Relaxed structures: In0.5625Al0.4375P/GaAs0.1875P0.8125 on In0.4375Ga0.5625P(001)

Each layer is strained to the substrate's lattice, and an alloy is one quasirandom cell.

Bulk GaAs0.1875P0.8125, strained in its (001) plane (GaAs0.1875P0.8125), relaxed in r2SCAN+rVV10:
{"group": "C2", "cell": {"a": 11.264, "b": 11.264, "c": 10.665, "beta": 90.0}, "sites": [["As", "2a", 0, 0.2515, 0], ["As", "4c", 0, 0.9992, 0.749], ["Ga", "4c", 0.1239, 0.6248, 0.3752], ["Ga", "4c", 0.124, 0.6245, 0.8738], ["Ga", "4c", 0.1243, 0.3756, 0.626], ["Ga", "4c", 0.1272, 0.3783, 0.129], ["Ga", "4c", 0.1273, 0.872, 0.6208], ["Ga", "4c", 0.1276, 0.872, 0.122], ["Ga", "4c", 0.1277, 0.1279, 0.3781], ["Ga", "4c", 0.1308, 0.1249, 0.875], ["P", "2a", 0, 0.7483, 0], ["P", "2b", 0, 0.2518, 0.5], ["P", "2b", 0, 0.7484, 0.5], ["P", "4c", 0.0002, 0.5008, 0.2511], ["P", "4c", 0.2481, 0.4999, 0.9996], ["P", "4c", 0.2483, 0.5, 0.5003], ["P", "4c", 0.2491, 0.7502, 0.749], ["P", "4c", 0.2491, 0.7499, 0.2512]]}

A superlattice of the two layers (11 Al, 5 As, 24 Ga, 13 In and 43 P atoms), relaxed in r2SCAN:
96
Lattice="7.9649 0 0 0 7.9649 0 0 0 33.2673" pbc="T T T"
Al 4.01 4.002 0.74
In 7.931 4.033 0.778
In 3.999 7.948 0.773
In 7.943 7.908 0.816
P 2.097 4.084 2.131
P 5.861 3.987 2.232
P 2 7.868 2.309
P 5.959 7.963 2.388
In 2.006 2.049 3.645
Al 5.955 2.041 3.623
Al 2.014 5.917 3.616
Al 5.947 5.926 3.619
P 7.961 5.855 4.913
P 7.846 2.1 5.037
P 3.983 5.867 4.954
P 4.1 2.092 5.067
Al 4.014 4.015 6.425
Al 7.929 4.016 6.413
In 4.017 7.928 6.423
In 7.922 7.925 6.416
P 1.99 3.988 7.68
P 5.972 4.1 7.798
P 1.995 0.005 7.89
P 5.96 7.861 8.01
In 2.014 2.059 9.329
In 5.954 2.056 9.33
In 2.012 5.916 9.33
Al 5.957 5.919 9.328
P 7.855 5.944 10.705
P 0.002 2.007 10.826
P 4.097 5.847 10.795
P 3.984 2.109 10.917
Al 4.016 4.017 12.304
In 7.93 4.016 12.316
In 4.021 7.925 12.267
In 7.922 7.92 12.273
P 2.093 4.105 13.686
P 5.869 3.986 13.797
P 1.99 7.845 13.752
P 5.97 7.964 13.883
In 2.009 2.007 15.114
Al 5.954 2.016 15.147
Al 2.006 5.959 15.147
Al 5.959 5.951 15.148
P 7.872 2.013 16.532
P 7.96 5.949 16.461
P 3.988 5.968 16.481
P 4.076 1.998 16.571
Ga 3.996 4.009 17.848
Ga 7.952 3.997 17.85
Ga 4.04 7.94 17.818
Ga 7.907 7.952 17.798
P 1.998 3.992 19.166
P 5.969 4.006 19.178
P 5.973 7.939 19.185
As 1.991 7.954 19.156
Ga 2.037 2.035 20.506
Ga 5.933 2.003 20.465
Ga 1.992 5.928 20.549
Ga 5.974 5.959 20.527
P 3.999 2.005 21.849
As 7.954 2.002 21.848
P 3.992 5.959 21.859
P 7.957 5.957 21.859
Ga 3.993 3.984 23.204
Ga 7.959 4.022 23.231
Ga 7.922 7.92 23.191
Ga 4.026 7.963 23.156
P 1.996 3.989 24.538
P 5.972 3.99 24.537
As 1.998 7.959 24.536
P 5.968 7.957 24.535
Ga 1.989 2.035 25.892
Ga 5.978 2 25.851
Ga 1.996 5.931 25.906
Ga 5.97 5.966 25.863
P 3.996 2.007 27.183
P 7.953 1.999 27.201
P 3.997 5.959 27.19
P 7.952 5.966 27.209
Ga 7.924 0.004 28.522
Ga 3.995 3.986 28.521
Ga 7.955 3.979 28.54
Ga 4.024 7.962 28.472
P 2.004 3.988 29.844
P 5.943 0.002 29.857
P 5.963 3.982 29.851
As 2.022 7.962 29.869
Ga 2.061 2.049 31.21
Ga 5.908 2.002 31.175
Ga 2.015 5.918 31.234
Ga 5.953 5.964 31.175
As 7.958 1.981 32.5
P 7.943 5.978 32.464
P 3.995 2.087 32.594
P 4.01 5.879 32.559
